Relaxed crystal structures

Ta3V2B6 (Cmmm), relaxed in r2SCAN:
{"group": "Cmmm", "cell": {"a": 3.076, "b": 22.09, "c": 3.199}, "sites": [["Ta", "2a", 0, 0, 0], ["Ta", "4j", 0, 0.1918, 0.5], ["V", "4i", 0, 0.3867, 0], ["B", "4i", 0, 0.2734, 0], ["B", "4j", 0, 0.0839, 0.5], ["B", "4j", 0, 0.4586, 0.5]]}
